Relaxed structures: In0.5625Al0.125Ga0.3125As/InAs0.3125P0.6875 on InP(001)

Each layer is strained to the substrate's lattice, and an alloy is one quasirandom cell.

A superlattice of the two layers (Al2As33Ga9In37P15), relaxed in r2SCAN:
96
Lattice="8.3226 0 0 0 8.3226 0 0 0 35.7702" pbc="T T T"
Ga 4.15 0.027 0.69
Ga 4.162 4.134 0.689
Ga 0.003 4.179 0.723
In 0.016 8.303 0.758
As 6.233 4.157 2.046
As 6.118 0.009 2.145
As 2.095 4.242 2.08
As 2.21 8.231 2.198
In 2.118 2.113 3.614
Ga 2.137 6.198 3.598
In 6.194 2.117 3.675
In 6.193 6.21 3.662
As 0.127 6.241 5.025
As 0.022 2.075 5.14
As 4.036 6.128 5.172
As 4.126 2.185 5.268
In 0.074 4.187 6.657
Al 4.104 4.176 6.671
In 0.081 8.293 6.662
In 4.099 8.298 6.674
As 6.143 4.183 8.012
As 6.254 8.315 8.134
As 2.198 4.171 8.233
As 2.087 0.001 8.355
In 6.206 2.127 9.635
Al 2.114 6.212 9.65
In 6.202 6.208 9.643
Ga 2.117 2.123 9.658
As 0.097 6.131 11.03
As 0.104 2.194 11.058
As 4.054 2.084 11.179
As 4.057 6.245 11.151
Ga 0.062 4.181 12.504
Ga 4.103 4.183 12.525
In 0.05 8.309 12.486
Ga 4.098 8.305 12.538
As 6.249 4.166 13.776
As 6.15 0.001 13.874
As 2.077 4.249 13.966
As 2.159 8.231 14.046
In 6.221 2.118 15.399
In 6.232 6.21 15.408
In 2.094 2.1 15.479
Ga 2.091 6.218 15.466
As 0.08 6.225 16.899
As 4.081 6.203 16.912
As 4.184 2.114 17.014
As 8.294 2.095 16.978
In 4.184 8.293 18.483
In 8.296 8.307 18.495
In 0.011 4.174 18.55
In 4.15 4.188 18.579
As 2.086 0.005 20.034
P 6.245 4.173 20.028
P 6.234 8.308 19.989
P 2.077 4.152 20.054
In 6.204 2.064 21.487
In 2.077 6.203 21.548
In 6.242 6.256 21.493
In 2.122 2.115 21.58
P 4.19 2.073 23.063
As 8.297 2.071 23.063
As 4.178 6.248 23.082
As 8.303 6.251 23.086
In 4.164 0.044 24.617
In 4.211 4.115 24.583
In 8.27 4.154 24.624
In 8.319 0.007 24.66
P 2.089 0.008 26.115
P 6.233 0.006 26.117
As 2.089 4.155 26.116
P 6.23 4.154 26.125
In 2.076 2.038 27.644
In 6.243 2.081 27.596
In 6.237 6.241 27.589
In 2.081 6.286 27.637
P 4.176 2.07 29.079
P 8.304 2.078 29.091
P 8.303 6.243 29.099
P 4.177 6.251 29.085
In 4.166 4.156 30.535
In 4.213 0.003 30.559
In 8.266 0.01 30.57
In 8.316 4.15 30.58
P 2.104 4.145 32.022
P 6.216 4.137 32.04
As 2.085 0.013 32.07
P 6.233 0.022 32.101
In 2.102 6.18 33.535
In 6.217 6.218 33.5
In 2.141 2.14 33.589
In 6.181 2.103 33.592
As 0.01 2.176 35.094
As 8.31 6.145 35.05
As 4.171 6.237 35.126
P 4.15 2.087 35.169
